Relaxed structures: P63/mmc C(0001) on R-3m CaCN2(01-12)

15 cells of C(0001) on 4 of CaCN2(01-12), with [11-20] along [2-1-10]; the film is strained by +1.2% and −0.5% in the plane and +0.3% along its normal. The learned potential PET-MAD placed the film on the substrate, for up to three pairs of terminations. DFT then relaxed up to 6 Å on each side of the interface, with the rest of the substrate held and the rest of the film rigid, and the same atoms of each slab alone.

The interface (C148Ca28N56), relaxed in r2SCAN+rVV10:
232
Lattice="-7.3338 0 0 -3.6669 -10.7578 0 0 0 44.8" pbc="T T F"
N -9.165 -9.076 6.537
N -5.499 -9.076 6.537
N -5.499 -3.697 6.537
N -1.832 -3.697 6.537
C -9.165 -10.236 6.901
C -5.498 -10.236 6.901
C -5.498 -4.857 6.901
C -1.831 -4.857 6.901
Ca -7.33 -7.609 6.979
Ca -3.663 -7.609 6.979
Ca -7.33 -2.231 6.979
Ca -3.663 -2.231 6.979
N -9.164 -6.033 7.292
N -5.497 -6.033 7.292
N -5.497 -0.655 7.292
N -1.83 -0.655 7.292
N -7.334 -7.792 9.379
N -3.667 -7.792 9.379
N -7.334 -2.413 9.379
N -3.667 -2.413 9.379
C -7.334 -8.927 9.839
C -3.667 -8.927 9.839
Ca -9.165 -6.234 9.798
Ca -5.499 -6.234 9.798
C -7.334 -3.548 9.839
C -3.667 -3.548 9.839
Ca -5.499 -0.855 9.798
Ca -1.832 -0.855 9.798
N -7.333 -10.062 10.301
N -3.666 -10.062 10.301
N -7.333 -4.683 10.301
N -3.666 -4.683 10.301
N -9.167 -6.558 12.259
N -5.5 -6.558 12.259
N -5.5 -1.179 12.259
N -1.833 -1.179 12.259
Ca -7.334 -10.378 12.743
Ca -3.667 -10.378 12.743
C -9.167 -7.689 12.743
C -5.5 -7.689 12.743
Ca -7.334 -5 12.743
Ca -3.667 -5 12.743
C -5.5 -2.31 12.743
C -1.833 -2.31 12.743
N -9.167 -8.82 13.227
N -5.5 -8.82 13.227
N -5.5 -3.441 13.227
N -1.833 -3.441 13.227
N -7.334 -10.687 15.178
N -3.667 -10.687 15.178
N -7.334 -5.308 15.178
N -3.667 -5.308 15.178
Ca -9.167 -9.129 15.662
Ca -5.5 -9.129 15.662
C -7.334 -6.439 15.662
C -3.667 -6.439 15.662
Ca -5.5 -3.75 15.662
Ca -1.833 -3.75 15.662
C -7.334 -1.06 15.662
C -3.667 -1.06 15.662
N -7.334 -7.57 16.146
N -3.667 -7.57 16.146
N -7.334 -2.191 16.146
N -3.667 -2.191 16.146
N -9.167 -9.437 18.097
N -5.5 -9.437 18.097
N -5.5 -4.058 18.097
N -1.833 -4.058 18.097
C -9.167 -10.568 18.581
C -5.5 -10.568 18.581
Ca -7.334 -7.879 18.581
Ca -3.667 -7.879 18.581
C -5.5 -5.189 18.581
C -1.834 -5.189 18.581
Ca -7.334 -2.5 18.581
Ca -3.667 -2.5 18.581
N -9.167 -6.32 19.066
N -5.5 -6.32 19.066
N -5.5 -0.941 19.066
N -1.833 -0.941 19.066
N -7.333 -8.163 21.02
N -3.666 -8.165 21.021
N -7.335 -2.786 21.021
N -3.668 -2.785 21.02
C -7.335 -9.311 21.453
C -3.668 -9.312 21.456
Ca -9.167 -6.622 21.499
Ca -5.5 -6.622 21.499
C -7.334 -3.933 21.458
C -3.667 -3.932 21.455
Ca -5.502 -1.243 21.499
Ca -1.835 -1.243 21.499
N -7.336 -10.457 21.888
N -3.669 -10.457 21.894
N -7.333 -5.077 21.897
N -3.667 -5.077 21.893
N -9.167 -6.755 23.994
N -5.499 -6.755 23.994
N -5.499 -1.376 23.995
N -1.84 -1.376 23.996
Ca -7.337 -10.588 24.287
Ca -3.67 -10.594 24.297
C -9.171 -7.951 24.305
C -5.499 -7.951 24.305
Ca -7.334 -5.214 24.297
Ca -3.667 -5.211 24.291
C -5.5 -2.571 24.314
C -1.836 -2.571 24.312
N -9.175 -9.13 24.605
N -5.499 -9.13 24.605
N -5.501 -3.75 24.621
N -1.832 -3.749 24.617
C -8.42 -10.058 27.622
C -5.974 -10.057 27.626
C -3.531 -10.057 27.608
C -8.419 -8.629 27.628
C -5.974 -8.629 27.631
C -3.531 -8.626 27.615
C -9.641 -7.91 27.619
C -7.196 -7.91 27.63
C -4.753 -7.906 27.624
C -7.199 -6.477 27.632
C -4.751 -6.476 27.625
C -2.306 -6.481 27.622
C -8.421 -5.753 27.638
C -5.975 -5.756 27.642
C -3.527 -5.755 27.627
C -3.531 -4.322 27.649
C -7.198 -2.175 27.631
C -4.752 -2.175 27.633
C -2.309 -2.176 27.634
C -5.975 -1.454 27.622
C -3.53 -1.455 27.622
C -1.086 -1.455 27.623
C -5.975 -0.023 27.611
C -3.53 -0.022 27.62
C -1.087 -0.023 27.613
C -8.418 -4.323 27.655
C -5.974 -4.327 27.658
C -7.194 -3.606 27.653
C -4.753 -3.603 27.653
C -2.308 -3.604 27.651
C -8.422 -10.019 30.988
C -5.976 -10.017 30.987
C -3.532 -10.018 30.988
C -9.643 -9.297 30.986
C -7.2 -9.298 30.99
C -4.754 -9.296 30.987
C -9.643 -7.867 30.988
C -7.198 -7.867 30.991
C -4.753 -7.866 30.989
C -8.421 -7.145 30.989
C -5.976 -7.145 30.989
C -3.531 -7.146 30.991
C -8.422 -5.715 30.992
C -5.979 -5.714 30.992
C -3.532 -5.716 30.991
C -7.2 -4.993 30.994
C -4.755 -4.995 30.992
C -2.311 -4.994 30.991
C -7.201 -3.563 30.991
C -4.756 -3.563 30.994
C -2.312 -3.563 30.994
C -5.979 -2.843 30.992
C -3.534 -2.841 30.992
C -1.089 -2.843 30.993
C -5.976 -1.412 30.989
C -3.532 -1.411 30.989
C -1.09 -1.412 30.99
C -7.2 -0.691 30.988
C -4.754 -0.691 30.989
C -2.311 -0.689 30.988
C -8.454 -10.065 34.346
C -6.009 -10.065 34.346
C -3.565 -10.065 34.346
C -8.454 -8.633 34.346
C -6.01 -8.633 34.346
C -3.565 -8.633 34.346
C -9.676 -7.913 34.346
C -7.231 -7.913 34.346
C -4.787 -7.913 34.346
C -7.232 -6.481 34.346
C -4.787 -6.481 34.346
C -2.343 -6.481 34.346
C -8.454 -5.762 34.346
C -6.009 -5.762 34.346
C -3.565 -5.762 34.346
C -8.454 -4.33 34.346
C -6.01 -4.33 34.346
C -3.565 -4.33 34.346
C -7.231 -3.61 34.346
C -4.787 -3.61 34.346
C -2.342 -3.61 34.346
C -7.232 -2.178 34.346
C -4.787 -2.178 34.346
C -2.343 -2.178 34.346
C -6.009 -1.459 34.346
C -3.565 -1.459 34.346
C -1.12 -1.459 34.346
C -6.01 -0.027 34.346
C -3.565 -0.027 34.346
C -1.12 -0.027 34.346
C -8.477 -10.063 37.852
C -6.033 -10.063 37.852
C -3.588 -10.063 37.852
C -9.7 -9.342 37.851
C -7.255 -9.342 37.851
C -4.81 -9.342 37.851
C -9.7 -7.911 37.852
C -7.255 -7.911 37.852
C -4.81 -7.911 37.852
C -8.477 -7.191 37.851
C -6.033 -7.191 37.851
C -3.588 -7.191 37.851
C -8.477 -5.76 37.852
C -6.033 -5.76 37.852
C -3.588 -5.76 37.852
C -7.255 -5.039 37.851
C -4.81 -5.039 37.851
C -2.366 -5.039 37.851
C -7.255 -3.608 37.852
C -4.81 -3.608 37.852
C -2.366 -3.608 37.852
C -6.033 -2.888 37.851
C -3.588 -2.888 37.851
C -1.143 -2.888 37.851
C -6.033 -1.456 37.852
C -3.588 -1.456 37.852
C -1.143 -1.456 37.852
C -7.255 -0.736 37.851
C -4.81 -0.736 37.851
C -2.366 -0.736 37.851

The strained slab of P63/mmc C(0001) alone (C120), relaxed in r2SCAN+rVV10:
120
Lattice="-7.3338 0 0 -3.6669 -10.7578 0 0 0 24" pbc="T T F"
C -9.544 -10.743 6.995
C -7.103 -10.74 6.995
C -4.655 -10.739 6.995
C -8.324 -10.017 6.997
C -5.879 -10.021 6.997
C -3.432 -10.021 6.997
C -8.324 -8.587 6.995
C -5.878 -8.59 6.995
C -3.437 -8.591 6.995
C -9.549 -7.871 6.997
C -7.1 -7.868 6.998
C -4.657 -7.866 6.997
C -7.105 -6.437 6.995
C -4.657 -6.436 6.994
C -2.213 -6.44 6.995
C -8.327 -5.715 6.997
C -5.881 -5.718 6.998
C -3.433 -5.717 6.998
C -8.326 -4.284 6.994
C -5.88 -4.287 6.994
C -3.439 -4.287 6.995
C -7.102 -3.566 6.998
C -4.659 -3.562 6.997
C -2.217 -3.567 6.997
C -7.104 -2.135 6.995
C -4.656 -2.131 6.995
C -2.212 -2.136 6.995
C -5.881 -1.415 6.997
C -3.432 -1.413 6.997
C -0.991 -1.412 6.997
C -8.312 -9.974 10.369
C -5.862 -9.973 10.369
C -3.417 -9.979 10.369
C -9.533 -9.251 10.371
C -7.088 -9.258 10.371
C -4.637 -9.256 10.37
C -9.533 -7.82 10.369
C -7.085 -7.827 10.369
C -4.644 -7.825 10.37
C -8.306 -7.107 10.37
C -5.865 -7.104 10.371
C -3.423 -7.103 10.371
C -8.309 -5.676 10.37
C -5.869 -5.673 10.37
C -3.418 -5.672 10.369
C -4.644 -4.956 10.37
C -2.195 -4.952 10.371
C -7.09 -4.948 10.37
C -7.086 -3.517 10.369
C -4.639 -3.524 10.37
C -2.202 -3.522 10.37
C -5.861 -2.801 10.37
C -3.421 -2.796 10.37
C -0.979 -2.802 10.37
C -5.863 -1.37 10.369
C -3.419 -1.365 10.369
C -0.976 -1.371 10.37
C -7.087 -0.652 10.371
C -4.642 -0.647 10.37
C -2.196 -0.646 10.371
C -9.55 -10.735 13.723
C -7.105 -10.735 13.723
C -4.66 -10.735 13.723
C -8.327 -10.015 13.723
C -5.882 -10.015 13.723
C -3.438 -10.015 13.723
C -8.327 -8.583 13.723
C -5.883 -8.583 13.723
C -3.438 -8.583 13.723
C -9.549 -7.864 13.723
C -7.104 -7.864 13.723
C -4.66 -7.864 13.723
C -7.105 -6.432 13.723
C -4.66 -6.432 13.723
C -2.216 -6.432 13.723
C -8.327 -5.712 13.723
C -5.882 -5.712 13.723
C -3.438 -5.712 13.723
C -8.327 -4.28 13.723
C -5.883 -4.28 13.723
C -3.438 -4.28 13.723
C -7.104 -3.561 13.723
C -4.66 -3.561 13.723
C -2.215 -3.561 13.723
C -7.105 -2.128 13.723
C -4.66 -2.128 13.723
C -2.216 -2.128 13.723
C -5.882 -1.409 13.723
C -3.438 -1.409 13.723
C -0.993 -1.409 13.723
C -8.35 -10.013 17.23
C -5.906 -10.013 17.23
C -3.461 -10.013 17.23
C -9.572 -9.293 17.229
C -7.128 -9.293 17.229
C -4.683 -9.293 17.229
C -9.572 -7.861 17.23
C -7.128 -7.861 17.23
C -4.683 -7.861 17.23
C -8.35 -7.141 17.229
C -5.906 -7.141 17.229
C -3.461 -7.141 17.229
C -8.35 -5.71 17.23
C -5.906 -5.71 17.23
C -3.461 -5.71 17.23
C -7.128 -4.989 17.229
C -4.683 -4.989 17.229
C -2.239 -4.989 17.229
C -7.128 -3.558 17.23
C -4.683 -3.558 17.23
C -2.239 -3.558 17.23
C -5.906 -2.838 17.229
C -3.461 -2.838 17.229
C -1.016 -2.838 17.229
C -5.906 -1.407 17.23
C -3.461 -1.407 17.23
C -1.016 -1.407 17.23
C -7.128 -0.686 17.229
C -4.683 -0.686 17.229
C -2.239 -0.686 17.229
